Relaxed structures: amorphous SiO2/HfO2 with an oxide layer of 50% Ga and 50% Ra

Each slab has the added oxide between SiO2 below and HfO2 above. Learned potentials melted, quenched and relaxed it. DFT then relaxed only its middle, for up to 12 steps.

A slab (Ga4Hf24O106Ra4Si24), relaxed in r2SCAN:
162
Lattice="10.5 0 0 0 10.5 0 0 0 30" pbc="T T F"
O 10.183 8.895 5.479
O 0.717 1.18 5.703
O 10.373 3.712 5.828
O 9.416 6.224 5.751
O 7.665 4.291 6.1
O 4.187 0.811 6.197
O 5.076 3.48 6.242
Si 9.2 7.764 6.245
Si 0.645 10.102 6.175
O 7.568 8.087 6.299
O 2.205 9.547 6.33
O 2.51 2.918 6.379
Si 9.216 4.729 6.404
Si 0.905 2.618 6.505
O 4.89 8.663 6.652
Si 3.995 2.358 6.771
Si 6.223 4.49 6.848
O 5.842 6.102 6.81
Si 3.746 9.859 6.871
Si 6.169 7.696 7.108
O 10.27 10.38 7.508
O 9.73 7.758 7.78
O 9.373 4.705 8.034
O 0.59 2.769 8.125
O 4.166 2.169 8.392
O 6.368 3.982 8.376
Si 9.988 9.17 8.522
O 3.679 10.112 8.491
O 6.127 0.39 8.673
O 6.428 7.874 8.732
Si 10.389 3.931 9.047
O 0.977 9.071 9.142
Si 4.596 0.791 9.154
O 8.571 9.499 9.199
Si 7.433 0.103 9.608
O 8.089 1.566 9.583
O 1.073 4.83 9.751
Si 6.14 4.312 9.962
O 9.852 3.165 10.324
O 5.892 5.868 10.256
Si 6.262 7.427 10.298
O 4.29 0.976 10.693
Si 8.42 2.637 10.711
O 7.497 3.938 10.74
Si 1.167 8.926 10.74
O 5.024 3.474 10.768
O 2.507 2.942 11.006
O 5.071 8.223 11.025
O 2.648 8.554 11.146
O 6.924 10.251 11.113
Si 1.724 4.354 11.179
O 0.169 7.779 11.275
Si 3.973 2.413 11.386
O 7.489 7.771 11.354
O 0.837 10.369 11.491
O 2.792 5.441 11.771
O 8.394 1.913 12.136
Si 3.921 8.528 12.097
Si 7.533 9.194 12.204
O 0.625 4.122 12.319
O 9.04 9.725 12.479
O 4.142 9.885 12.912
Si 0.002 10.295 12.868
O 4.126 2.069 12.961
Ga 10.495 7.598 13.056
O 3.786 7.33 13.216
Si 2.809 6.001 13.304
Ga 10.159 5.029 13.471
O 10.44 1.256 13.645
Si 8.964 2.082 13.613
O 6.895 9.146 13.703
O 1.273 6.392 13.759
O 9.188 6.527 13.751
Si 4.053 0.697 13.864
O 0.546 9.167 13.888
O 9.122 3.631 14.009
O 3.339 5.055 14.471
O 2.702 0.6 14.737
O 8.057 1.39 14.716
O 5.242 0.68 14.947
Ga 6.927 10.491 15.067
Ra 6.075 6.431 15.242
Ga 1.268 1.393 15.444
O 1.47 3.147 15.717
Hf 2.444 4.733 16.401
Ra 0.054 8.312 16.504
Ra 9.173 3.362 16.617
O 0.318 0.537 16.66
O 4.077 5.887 16.835
O 7.201 10.098 16.826
O 0.84 5.669 16.9
O 7.456 5.311 17.064
Ra 4.157 0.311 17.578
O 1.953 9.468 18.351
O 2.147 1.744 18.528
O 6.261 1.71 18.531
Hf 7.801 0.396 18.64
O 2.657 4.376 18.571
O 5.931 7.117 18.644
O 9.48 9.646 18.578
O 9.363 1.75 18.701
O 9.423 6.988 18.724
O 9.472 4.519 18.821
Hf 4.203 5.92 18.814
O 2.353 6.94 18.842
Hf 0.631 0.419 18.859
Hf 7.633 5.676 18.975
Hf 0.66 5.712 19.086
O 5.489 4.496 19.253
O 4.217 9.393 19.935
O 7.402 9.488 20.001
Hf 2.33 2.893 20.113
Hf 2.362 8.474 20.137
Hf 6.058 2.821 20.198
Hf 9.382 8.366 20.214
Hf 9.424 3.079 20.284
Hf 5.818 8.272 20.301
O 0.783 4.223 20.448
O 7.666 4.153 20.382
O 0.625 9.547 20.496
O 4.16 2.108 20.626
O 7.754 1.635 20.706
O 0.67 1.697 20.65
O 4.194 6.886 20.705
O 0.579 7.008 20.688
O 7.67 7.012 20.701
O 5.919 8.145 22.348
O 2.416 2.898 22.352
O 5.915 2.896 22.352
O 9.422 2.901 22.354
O 2.414 8.148 22.35
O 9.426 8.15 22.351
O 5.916 0.368 22.546
O 2.413 5.621 22.549
O 5.915 5.618 22.545
O 9.416 5.621 22.545
O 2.417 0.371 22.552
O 9.418 0.371 22.55
Hf 0.667 1.486 22.838
Hf 4.165 1.484 22.837
Hf 7.665 1.483 22.837
Hf 0.665 6.738 22.834
Hf 4.163 6.733 22.831
Hf 7.664 6.733 22.833
Hf 2.412 4.148 23.937
Hf 5.913 4.147 23.937
Hf 9.416 4.15 23.938
Hf 2.417 9.397 23.937
Hf 5.916 9.394 23.935
Hf 9.419 9.399 23.939
O 0.666 2.856 24.31
O 4.164 2.851 24.31
O 7.662 2.852 24.308
O 0.666 8.104 24.311
O 4.167 8.1 24.304
O 7.667 8.101 24.304
O 0.668 0.047 24.367
O 4.168 0.041 24.362
O 7.664 0.043 24.363
O 0.662 5.298 24.364
O 4.164 5.293 24.358
O 7.664 5.294 24.36

A slab (Ga4Hf24O106Ra4Si24), relaxed in r2SCAN:
162
Lattice="10.5 0 0 0 10.5 0 0 0 29" pbc="T T F"
O 1.71 0.561 5.034
O 2.025 3.406 5.161
O 2.77 6.049 5.424
O 9.518 6.581 5.414
O 8.828 3.955 5.473
O 4.935 7.755 5.537
O 2.35 8.626 5.542
O 10.242 9.147 5.508
Si 1.447 2 5.755
O 10.325 1.927 5.878
Si 1.227 9.735 5.877
O 7.623 1.511 5.982
Si 3.375 7.465 5.992
Si 2.111 4.739 6.138
O 7.717 8.217 6.088
Si 8.882 2.516 6.25
Si 9.323 7.994 6.196
Si 9.522 5.212 6.256
Si 6.15 8.318 6.508
O 0.576 4.932 6.636
O 5.924 9.937 6.601
Si 6.875 0.625 7.149
O 2.175 1.933 7.212
O 3.033 4.495 7.433
O 1.116 10.161 7.467
O 8.635 5.38 7.624
O 3.365 7.484 7.617
O 9.944 7.774 7.702
O 8.842 2.826 7.847
O 5.944 7.46 7.888
O 8.086 10.448 7.994
O 5.98 1.523 8.141
Si 1.67 0.915 8.364
Si 8.258 4.146 8.599
Si 4.543 7.228 8.707
O 6.67 3.954 8.822
O 4.07 2.858 9.047
Si 3.344 4.26 8.954
O 2.878 0.223 9.146
O 4.527 5.49 9.1
Si 10.389 8.116 9.227
O 0.785 1.813 9.345
Si 5.41 2.149 9.572
O 10.024 9.671 9.58
Si 8.529 10.271 9.571
O 1.409 7.957 9.793
O 2.08 4.107 9.98
O 9.427 7.1 10.028
O 8.849 3.917 10.115
O 4.533 7.815 10.173
O 7.613 9.028 10.23
Si 5.983 4.837 10.287
O 8.541 1.196 10.424
O 7.037 6.172 10.356
O 4.908 0.832 10.521
Si 1.425 2.696 10.575
Si 3.303 0.451 10.682
O 5.878 3.199 10.801
Si 8.028 7.45 10.755
Si 9.063 2.673 11.17
O 2.571 1.783 11.268
Si 1.849 8.267 11.366
O 0.155 2.833 11.534
O 4.937 5.426 11.472
O 2.791 9.632 11.474
Si 4.405 6.957 11.622
O 2.793 7.034 11.888
O 0.517 8.32 12.235
O 8.374 7.631 12.312
O 8.291 2.746 12.565
Ra 6.726 0.431 12.683
O 5.249 7.754 12.689
Si 9.669 8.191 13.216
O 9.319 9.71 13.647
O 9.944 7.228 14.433
Ga 4.998 8.252 14.408
Ga 8.275 2.726 14.468
O 6.077 9.703 14.605
O 6.588 2.201 14.887
O 3.362 8.852 14.944
O 3.03 1.536 15.081
O 9.633 1.596 15.102
Ga 9.756 10.284 15.375
Ra 1.786 6.846 15.613
O 8.816 3.981 15.664
O 5.788 7.469 15.891
O 0.905 9.924 16.218
Hf 2.953 10.396 16.163
Ga 2.802 2.865 16.298
O 8.293 9.711 16.362
O 4.414 3.733 16.487
O 1.262 3.828 16.468
Ra 8.36 6.369 16.503
Hf 6.356 9.246 16.559
Hf 5.747 2.135 16.728
O 5.019 0.274 16.831
Hf 10.031 2.834 16.827
O 7.476 1.788 17.607
O 2.543 1.558 17.702
O 2.924 5.819 17.717
O 10.038 1.101 17.904
O 0.181 6.64 17.918
O 2.809 9.52 18.055
O 6.322 5.731 18.159
O 9.969 3.965 18.419
Hf 8.295 0.062 18.531
Hf 4.485 4.843 18.484
O 7.039 8.823 18.475
Hf 0.949 10.236 18.538
Hf 1.257 4.994 18.575
O 5.1 2.831 18.747
O 9.731 9.159 18.781
O 2.758 3.865 19.389
O 4.722 8.076 19.433
Hf 3.311 1.962 19.632
Hf 6.418 7.101 19.666
Hf 10.248 7.434 19.775
Ra 7.73 3.418 19.866
O 1.36 8.69 19.962
O 1.667 0.78 20.115
O 8.391 6.468 20.107
Hf 3.332 9.143 20.09
O 4.474 0.409 20.216
O 8.237 0.754 20.271
O 5.008 5.673 20.282
O 1.09 5.959 20.272
O 3.083 2.115 21.896
O 6.583 2.123 21.902
O 10.077 2.119 21.891
O 3.091 7.364 21.892
O 6.598 7.371 21.896
O 10.082 7.365 21.887
O 3.088 4.837 22.092
O 6.587 4.843 22.099
O 10.087 4.837 22.088
O 3.09 10.088 22.084
O 6.588 10.092 22.091
O 10.084 10.092 22.081
Hf 1.336 0.704 22.37
Hf 4.838 0.707 22.382
Hf 8.336 0.711 22.376
Hf 1.337 5.95 22.374
Hf 4.838 5.955 22.381
Hf 8.34 5.958 22.378
Hf 3.084 3.366 23.484
Hf 6.585 3.373 23.488
Hf 10.083 3.367 23.48
Hf 3.089 8.618 23.474
Hf 6.593 8.62 23.48
Hf 10.088 8.619 23.47
O 1.328 2.07 23.845
O 1.337 7.322 23.84
O 4.831 2.073 23.858
O 8.336 2.077 23.854
O 1.335 4.513 23.908
O 4.832 4.516 23.912
O 8.337 4.521 23.909
O 4.843 7.323 23.851
O 8.348 7.327 23.853
O 1.339 9.764 23.895
O 4.838 9.764 23.904
O 8.341 9.77 23.902

A slab (Ga4Hf24O106Ra4Si24), relaxed in r2SCAN:
162
Lattice="10.5 0 0 0 10.5 0 0 0 30" pbc="T T F"
O 8.546 9.016 5.483
O 9.991 1.163 5.68
O 8.214 6.169 5.713
O 1.482 3.083 6.109
O 9.409 3.753 6.126
Si 7.879 7.685 6.247
Si 9.007 10.452 6.235
O 6.736 4.058 6.309
O 2.165 5.665 6.392
O 6.249 7.796 6.402
O 7.59 0.715 6.451
Si 10.462 2.546 6.469
Si 8.198 4.75 6.556
O 4.088 3.887 6.729
O 3.49 7.952 6.695
Si 2.477 4.132 6.877
O 5.176 10.099 6.918
Si 4.969 8.501 7.14
Si 2.273 7.023 7.29
O 0.841 7.789 7.339
Si 5.566 3.624 7.357
Si 6.334 0.602 7.47
O 9.816 9.944 7.56
O 5.664 2.043 7.67
O 8.616 7.689 7.684
O 10.492 2.224 8.052
Si 10.016 8.405 8.061
O 8.33 4.993 8.173
O 2.137 4.033 8.461
O 4.992 8.235 8.729
O 6.987 0.029 8.835
O 5.89 4.426 8.756
O 2.608 6.528 8.815
Si 7.31 4.896 9.437
Si 0.025 1.634 9.511
Si 2.286 5.159 9.643
O 10.353 8.11 9.57
O 9.31 0.655 9.756
O 1.384 0.857 9.888
O 2.67 9.113 10.005
Si 4.268 8.741 10.125
Si 7.878 0.115 10.161
O 7.29 6.338 10.24
O 10.23 2.876 10.44
O 0.888 5.218 10.504
O 7.712 3.841 10.611
O 3.4 4.697 10.738
O 4.893 10.162 10.706
O 8.264 9.162 10.773
Si 1.801 10.164 10.899
Si 9.757 8.531 10.982
O 4.372 7.552 11.227
O 7.266 1.031 11.303
O 4.136 2.287 11.394
Si 0.39 3.947 11.403
O 0.439 9.499 11.538
Si 7.733 6.818 11.745
Si 4.357 0.728 11.842
O 9.341 7.192 11.796
Si 3.27 3.563 11.929
O 2.764 0.278 12.079
O 1.666 3.237 12.073
Si 8.073 3.97 12.196
O 9.671 4.196 12.447
O 7.471 5.422 12.677
O 6.887 7.794 12.694
Si 3.898 7.508 12.792
Si 7.054 1.21 12.9
O 2.388 6.89 13.041
O 5.457 0.858 13.061
O 7.411 2.818 13.108
O 3.638 4.002 13.426
O 4.02 8.971 13.415
O 4.713 6.434 13.747
O 8.106 0.408 13.814
Ga 6.5 6.643 14.079
O 0.968 9.379 14.064
Ga 0.881 7.455 14.34
Ga 2.948 5.447 14.381
Ga 2.72 9.483 14.554
O 9.564 7.838 14.686
O 1.058 5.67 14.877
Hf 9.575 9.948 14.851
O 7.22 6.25 15.623
O 2.278 7.834 15.794
O 3.329 10.332 15.972
O 0.015 0.708 16.054
O 3.188 5.13 16.165
Ra 2.807 2.349 16.286
Hf 8.796 7.272 16.607
O 8.719 9.418 16.553
Ra 8.975 2.993 16.786
O 5.26 2.184 16.909
O 9.834 5.574 17.033
Hf 1.365 6.022 16.986
O 5.029 8.15 17.216
Hf 3.242 8.916 17.383
O 0.121 7.939 17.468
Ra 5.408 5.408 17.617
Hf 10.29 10.051 17.927
O 1.553 4.178 18.104
O 7.559 7.396 18.21
O 2.526 7.093 18.363
O 1.784 10.339 18.37
O 6.959 3.305 18.612
O 9.307 1.175 18.724
Hf 5.673 1.66 18.657
O 6.857 10.486 18.687
Hf 6.068 8.572 18.959
O 4.292 9.847 19.049
O 3.866 1.946 19.453
O 9.837 3.993 19.817
O 9.754 9.405 19.757
O 4.89 7.148 19.851
Hf 1.253 3.693 19.969
Hf 2.785 0.317 20.097
Ra 9.497 6.892 20.114
Hf 8.241 0.091 20.232
Hf 7.95 3.632 20.322
Hf 3.026 7.148 20.326
O 1.52 1.833 20.715
O 1.831 5.471 20.716
O 2.13 8.868 20.745
O 7.112 8.951 20.745
O 7.11 1.813 20.777
O 7.183 5.305 20.767
O 3.109 0.122 22.42
O 8.361 0.124 22.428
O 3.108 3.626 22.422
O 8.358 3.627 22.428
O 3.11 7.124 22.42
O 8.361 7.123 22.427
O 0.582 0.129 22.619
O 5.833 0.131 22.619
O 0.58 3.629 22.617
O 5.833 3.63 22.62
O 0.583 7.128 22.619
O 5.834 7.13 22.621
Hf 1.696 1.88 22.904
Hf 6.948 1.88 22.911
Hf 1.697 5.379 22.905
Hf 6.948 5.38 22.913
Hf 1.698 8.879 22.905
Hf 6.949 8.88 22.912
Hf 4.36 0.128 24.005
Hf 9.613 0.128 24.012
Hf 4.361 3.628 24.006
Hf 9.613 3.628 24.011
Hf 4.361 7.129 24.006
Hf 9.613 7.128 24.011
O 0.259 1.88 24.433
O 3.066 1.877 24.375
O 5.507 1.879 24.433
O 8.317 1.88 24.384
O 0.261 5.378 24.431
O 3.068 5.38 24.376
O 5.508 5.378 24.434
O 8.318 5.38 24.387
O 0.26 8.88 24.431
O 3.067 8.876 24.378
O 5.507 8.881 24.433
O 8.319 8.876 24.386

A slab (Ga4Hf24O106Ra4Si24), relaxed in r2SCAN:
162
Lattice="10.5 0 0 0 10.5 0 0 0 29" pbc="T T F"
O 1.194 2.421 5
O 9.444 0.815 5.36
O 3.773 2.955 5.426
O 1.853 4.984 5.383
O 1.628 7.661 5.478
O 5.391 8.342 5.634
Si 2.246 3.444 5.718
O 3.962 6.274 5.704
O 7.312 9.922 5.659
O 5.031 0.62 5.774
Si 0.433 1.247 5.822
O 1.341 10.381 5.779
O 9.752 8.802 5.949
Si 2.404 6.354 6.073
O 6.418 5.698 6.205
Si 0.856 8.887 6.217
Si 5.823 9.786 6.248
Si 8.786 10.09 6.212
Si 4.861 2.137 6.333
O 6.269 3.005 6.345
Si 5.295 6.881 6.348
Si 6.443 4.4 7.197
O 0.125 1.775 7.326
O 2.088 3.343 7.317
O 2.34 6.485 7.702
O 1.108 8.76 7.814
O 8.699 10.322 7.827
O 4.353 1.982 7.884
O 5.27 7.155 7.95
O 5.719 9.681 7.877
O 5.158 4.375 8.193
O 7.704 4.504 8.228
Si 0.986 2.712 8.306
Si 1.553 7.498 8.716
Si 5.941 8.342 8.805
O 0.121 3.906 8.953
Si 4.554 3.13 9.064
O 7.513 8.305 9.166
O 0.355 6.614 9.31
Si 8.337 9.73 9.261
O 1.626 1.715 9.412
O 7.37 0.331 9.935
Si 7.849 4.434 9.869
Si 0.135 5.158 9.95
O 2.5 7.965 9.942
O 3.422 3.816 10.038
O 5.527 2.314 10.069
O 5.021 8.617 10.095
O 9.661 9.464 10.112
O 8.016 2.877 10.322
O 9.119 5.243 10.48
Si 6.915 1.723 10.604
O 6.624 5.142 10.66
Si 3.571 8.839 10.782
O 3.061 10.394 10.776
Si 1.933 1.059 10.856
O 1.196 4.747 11.071
Si 2.543 3.897 11.441
O 0.606 0.544 11.603
Si 10.211 9.682 11.636
O 2.363 2.299 11.825
O 6.812 1.299 12.17
O 0.44 8.447 12.24
Si 6.362 5.078 12.281
O 3.891 8.377 12.329
O 6.47 9.099 12.432
O 5.326 3.911 12.548
O 8.876 10.087 12.526
O 5.866 6.589 12.722
Si 7.328 10.414 12.816
O 2.792 4.559 12.879
Si 5.337 8.085 13.043
O 7.706 4.749 13.12
Ra 9.202 7.004 13.434
Ga 4.179 4.054 13.931
O 7.216 0.082 14.432
O 9.149 2.422 14.598
Ga 8.02 3.864 14.739
O 5.308 8.38 14.654
Ra 1.41 1.988 14.773
O 4.01 2.545 15.01
Ga 8.677 0.904 15.378
O 4.502 5.126 15.371
O 9.096 5.182 15.403
O 10.192 10.394 15.571
O 8.238 8.197 15.815
O 0.515 7.154 15.888
O 6.753 3.511 15.996
Hf 6.657 9.232 15.971
O 1.618 4.311 16.343
Ga 0.123 5.385 16.297
Ra 3.264 7.072 16.536
Hf 4.833 3.49 16.576
Hf 10.167 8.774 16.702
O 7.645 0.409 16.853
O 5.629 9.082 17.681
O 3.366 2.586 17.829
O 1.409 9.081 17.764
O 0.56 2.085 18.142
O 10.189 5.102 18.069
O 4.698 5.178 18.063
O 5.76 2.293 18.202
Hf 1.741 3.657 18.292
Ra 7.459 5.139 18.273
O 9.061 8.797 18.315
Hf 7.336 1.162 18.677
O 8.435 2.712 18.988
O 2.112 5.66 18.978
O 3.569 0.104 19.578
O 3.621 7.811 19.609
Hf 5.082 9.152 19.602
Hf 1.967 9.283 19.601
Hf 4.432 2.16 19.704
Hf 10.079 1.895 19.825
Hf 0.185 5.825 19.823
O 8.702 0.289 19.934
Hf 3.995 5.388 19.875
O 8.911 6.727 19.924
O 3.081 3.623 20.08
O 6.029 0.505 20.196
O 6.576 7.914 20.228
Hf 8.597 8.64 20.179
O 0.883 0.33 20.343
O 0.499 3.812 20.263
O 5.631 3.956 20.323
O 0.888 7.679 20.349
O 4.77 2.179 21.941
O 10.02 2.181 21.939
O 4.769 5.682 21.94
O 10.019 5.682 21.938
O 4.769 9.18 21.939
O 10.019 9.183 21.938
O 2.048 2.173 22.136
O 7.297 2.175 22.136
O 2.047 5.672 22.135
O 7.298 5.673 22.137
O 2.047 9.174 22.135
O 7.297 9.174 22.135
Hf 0.934 0.424 22.424
Hf 6.184 0.423 22.423
Hf 0.935 3.923 22.424
Hf 6.185 3.925 22.425
Hf 0.935 7.424 22.422
Hf 6.185 7.424 22.424
Hf 3.52 2.173 23.526
Hf 8.771 2.174 23.525
Hf 3.52 5.673 23.525
Hf 8.771 5.674 23.523
Hf 3.521 9.172 23.523
Hf 8.77 9.173 23.524
O 2.375 0.422 23.95
O 4.816 0.425 23.896
O 7.625 0.423 23.948
O 10.066 0.428 23.897
O 4.815 3.928 23.896
O 10.066 3.929 23.894
O 2.375 7.422 23.948
O 4.816 7.428 23.897
O 7.626 7.423 23.949
O 10.066 7.429 23.894
O 2.374 3.922 23.95
O 7.625 3.923 23.952

A slab (Ga4Hf24O106Ra4Si24), relaxed in r2SCAN:
162
Lattice="10.5 0 0 0 10.5 0 0 0 29" pbc="T T F"
O 4.05 3.231 5.086
O 6.595 4.036 5.159
O 1.349 4.02 5.339
O 7.47 6.649 5.349
O 6.12 1.372 5.496
O 5.039 7.69 5.504
O 3.249 5.728 5.569
Si 5.555 2.891 5.671
O 6.96 9.418 5.706
Si 2.902 4.169 5.819
O 9.084 4.483 5.757
Si 7.578 5.099 5.923
Si 6.583 7.89 5.985
O 8.576 0.774 6.177
Si 0.034 3.964 6.323
Si 3.808 7.034 6.333
Si 7.029 0.372 6.432
O 2.605 8.134 6.443
O 0.008 2.388 6.711
O 0.534 10.145 6.675
Si 9.966 0.881 6.987
O 5.448 2.96 7.277
Si 1.488 8.949 7.329
O 2.979 3.756 7.41
O 0.316 5.029 7.515
O 6.995 5.216 7.458
O 6.71 7.757 7.61
O 4.504 6.445 7.707
O 0.514 7.755 7.884
O 6.599 0.377 8.056
Si 4.164 3.02 8.234
Si 6.077 6.374 8.177
O 2.411 9.719 8.414
O 9.461 0.794 8.517
Si 0.559 6.25 8.525
O 3.743 1.508 8.642
Si 2.716 0.47 9.36
O 1.593 5.434 9.528
Si 6.816 0.297 9.646
O 1.329 1.19 9.556
O 4.51 3.86 9.553
Si 10.299 1.558 9.724
O 10.484 3.175 9.661
O 9.944 6.569 9.702
O 6.046 6.417 9.799
O 8.01 9.748 9.989
O 7.066 1.754 10.287
O 5.528 10.125 10.314
Si 0.957 4.229 10.469
O 3.1 10.427 10.821
O 10.236 8.862 11.018
O 9.711 0.95 11.115
Si 3.945 3.978 11.052
Si 10.274 7.266 11.145
O 4.266 8.036 11.106
O 2.34 3.661 11.151
Si 5.299 6.778 11.223
Si 9.041 9.948 11.21
Si 4.412 9.634 11.345
O 7.647 4.248 11.581
O 10.364 4.595 11.612
O 4.392 5.441 11.61
Ga 6.721 2.697 11.786
O 1.135 6.855 11.9
O 4.735 2.886 12.007
O 8.951 6.711 12.021
Si 8.912 5.01 12.149
O 6.309 7.143 12.418
O 8.3 9.676 12.603
O 4.635 10.115 12.886
Ga 7.729 8.001 13.145
O 6.681 1.859 13.416
Ga 4.951 1.317 13.49
Si 1.479 6.602 13.512
O 8.977 4.811 13.73
O 1.329 4.997 13.937
O 2.975 7.063 13.903
O 0.387 7.547 14.25
Ra 4.21 4.702 14.358
O 3.881 1.743 14.914
O 8.073 8.279 14.895
O 6.692 5.302 14.962
Si 8.171 4.833 15.12
Ra 8.423 0.801 15.549
Hf 0.328 4.451 15.58
Ga 9.67 7.704 15.612
O 8.748 3.491 15.744
Ra 3.01 8.886 15.658
O 9.172 5.895 15.972
O 0.895 2.788 16.429
O 1.391 5.801 16.492
O 0.103 8.899 16.643
O 5.032 3.642 16.732
Hf 4.265 1.922 16.89
O 5.333 0.281 16.99
Ra 6.3 5.849 17.582
O 4.864 8.04 17.934
O 2.603 1.08 17.978
O 7.729 0.504 18.13
O 7.605 8.108 18.072
O 2.231 7.76 18.236
O 10.499 0.641 18.331
O 2.389 4.1 18.331
Hf 0.957 2.487 18.437
Hf 1.186 5.877 18.444
Hf 6.223 9.582 18.397
O 10.223 4.423 18.501
Hf 0.663 9.176 18.595
O 10.258 7.247 18.916
O 4.585 2.397 19.292
O 4.61 5.896 19.643
Hf 3.716 7.787 19.59
Hf 8.845 0.729 19.722
Hf 3.465 0.782 19.828
Hf 3.641 4.152 19.831
Hf 8.541 7.797 19.777
O 4.714 9.696 19.814
Hf 8.755 3.994 19.912
O 10.013 2.429 19.974
O 9.8 9.426 20.035
O 7.785 5.867 20.115
O 2.146 9.549 20.136
O 7.491 2.524 20.2
O 2.158 2.415 20.291
O 2.14 5.9 20.264
O 7.314 9.491 20.27
O 3.352 0.717 21.904
O 8.6 0.717 21.897
O 3.349 4.213 21.905
O 8.599 4.214 21.9
O 3.347 7.711 21.898
O 8.596 7.712 21.893
O 0.822 0.716 22.098
O 6.069 0.712 22.095
O 0.819 4.214 22.099
O 6.068 4.211 22.097
O 0.815 7.714 22.088
O 6.067 7.713 22.087
Hf 1.936 2.466 22.389
Hf 7.184 2.463 22.382
Hf 1.933 5.965 22.382
Hf 7.183 5.963 22.376
Hf 1.933 9.463 22.38
Hf 7.183 9.462 22.374
Hf 4.597 0.71 23.489
Hf 9.846 0.712 23.485
Hf 4.597 4.212 23.49
Hf 9.844 4.214 23.488
Hf 4.596 7.711 23.483
Hf 9.844 7.713 23.48
O 8.548 9.464 23.85
O 0.49 2.464 23.912
O 3.299 2.466 23.868
O 5.741 2.46 23.908
O 8.547 2.466 23.86
O 0.488 5.966 23.906
O 3.297 5.966 23.86
O 5.741 5.964 23.904
O 8.546 5.968 23.855
O 0.49 9.46 23.905
O 3.299 9.461 23.855
O 5.742 9.459 23.905

A slab (Ga4Hf24O106Ra4Si24), relaxed in r2SCAN:
162
Lattice="10.5 0 0 0 10.5 0 0 0 29" pbc="T T F"
O 5.556 5.339 5.082
O 2.915 6.08 5.109
O 3.831 10.454 5.121
O 4.749 7.971 5.203
O 6.627 9.704 5.225
O 1.243 9.675 5.356
O 7.293 3.114 5.634
Si 4.431 6.442 5.587
O 9.223 9.119 5.624
O 1.045 4.351 5.743
O 0.517 7.113 5.741
Si 5.069 9.499 5.661
Si 2.395 0.167 5.92
O 1.891 1.73 5.974
O 9.864 2.401 6.045
Si 1.555 5.878 5.998
Si 6.113 4.17 6.08
Si 0.204 8.68 6.133
Si 7.862 9.688 6.302
Si 0.844 2.901 6.479
Si 8.362 2.306 6.612
O 4.822 3.277 6.553
O 8.015 0.734 6.791
O 4.457 6.346 7.202
O 5.171 9.845 7.26
O 6.718 4.893 7.419
O 2.683 10.059 7.406
O 7.599 8.615 7.517
O 1.917 5.953 7.58
O 0.293 8.938 7.74
Si 4.509 2.993 8.132
O 8.348 3.036 8.082
O 0.941 3.118 8.092
Si 4.021 10.445 8.242
O 3.85 1.557 8.331
Si 3.371 5.82 8.264
Si 7.117 3.914 8.663
O 3.652 4.265 8.682
O 5.872 2.967 9.022
Si 7.237 8.089 8.983
O 5.982 7.044 9.181
Si 0.446 8.979 9.381
O 3.48 6.799 9.533
O 8.471 7.222 9.551
Si 0.779 3.015 9.712
O 4.254 9.964 9.719
O 7.712 4.71 9.934
O 6.813 9.355 9.906
O 9.658 9.872 9.931
O 0.668 7.458 9.991
O 1.644 9.941 9.96
O 9.921 2.136 10.117
O 0.887 4.586 10.213
O 1.935 2.088 10.407
Si 4.904 6.813 10.362
Si 8.204 6.069 10.693
Si 5.439 9.602 10.716
Si 9.616 0.711 10.881
Si 0.651 6.076 10.904
Si 1.877 0.596 11.125
O 4.901 8.168 11.332
O 4.605 5.622 11.422
O 9.624 5.922 11.469
O 8.281 0.71 11.75
O 7.017 6.521 11.653
O 5.731 0.188 11.845
O 0.388 0.598 11.958
O 2.965 0.313 12.196
O 1.708 6.271 12.162
Ga 3.444 6.477 12.528
Si 7.134 0.125 12.747
O 7.149 9.012 13.123
Ga 6.345 7.243 13.178
O 4.513 7.145 13.832
O 6.866 1.015 14.018
Ga 0.06 0.702 14.088
O 9.608 9.701 14.12
Ra 4.214 10.397 14.297
O 10.048 2.374 14.397
O 7.491 6.728 14.494
Hf 8.372 8.442 14.976
O 1.584 0.566 15.233
Ra 7.745 3.103 15.396
Ra 1.251 3.648 15.79
O 6.707 9.162 15.881
O 9.56 7.909 16.441
O 5.516 1.047 16.482
O 9.614 4.335 16.811
Si 6.705 10.496 16.792
Ga 1.605 0.298 17.021
O 8.191 0.566 17.054
Ra 4.502 7.631 17.185
O 3.267 10.17 17.453
O 0.785 1.748 17.972
O 3.085 5.584 18.091
O 3.236 2.602 18.184
O 5.804 5.612 18.228
O 0.646 9.618 18.204
O 6.005 9.885 18.207
Hf 9.892 7.823 18.336
O 0.53 6.112 18.402
Hf 4.517 0.983 18.474
O 5.816 2.658 18.484
Hf 9.504 0.734 18.738
O 8.8 2.629 18.691
Hf 9.53 4.62 18.713
Hf 4.389 4.217 18.796
O 8.47 6.47 18.824
O 8.647 9.246 19.059
O 2.95 7.847 19.66
Hf 1.792 2.431 19.818
Hf 1.962 6.026 19.783
O 2.95 0.698 19.922
Hf 6.827 5.993 19.883
Hf 7.173 2.629 19.968
Hf 1.838 9.447 19.963
Hf 6.941 9.667 20.002
O 0.454 4.116 20.141
O 8.128 0.841 20.248
O 2.958 4.202 20.242
O 8.095 4.417 20.213
O 5.588 0.773 20.335
O 6.024 7.836 20.312
O 0.431 7.893 20.346
O 0.388 0.812 20.374
O 5.607 4.327 20.452
O 1.576 2.546 22.029
O 6.826 2.546 22.027
O 1.577 6.046 22.031
O 6.827 6.047 22.029
O 1.58 9.54 22.034
O 6.828 9.543 22.03
O 9.549 2.545 22.221
O 4.299 2.554 22.223
O 9.55 6.049 22.225
O 4.298 6.056 22.225
O 9.551 9.545 22.224
O 4.299 9.551 22.225
Hf 0.165 0.796 22.512
Hf 5.415 0.801 22.511
Hf 0.164 4.297 22.512
Hf 5.414 4.304 22.511
Hf 0.168 7.797 22.517
Hf 5.417 7.803 22.513
Hf 8.077 2.545 23.612
Hf 2.829 2.552 23.613
Hf 8.079 6.046 23.614
Hf 2.829 6.052 23.617
Hf 2.832 9.55 23.618
Hf 8.08 9.545 23.614
O 1.533 0.802 23.987
O 3.975 0.803 24.036
O 6.782 0.8 23.986
O 9.224 0.795 24.036
O 1.533 4.302 23.987
O 3.975 4.303 24.037
O 6.783 4.3 23.985
O 9.224 4.294 24.035
O 1.538 7.796 23.992
O 3.981 7.804 24.044
O 6.787 7.797 23.987
O 9.229 7.797 24.042
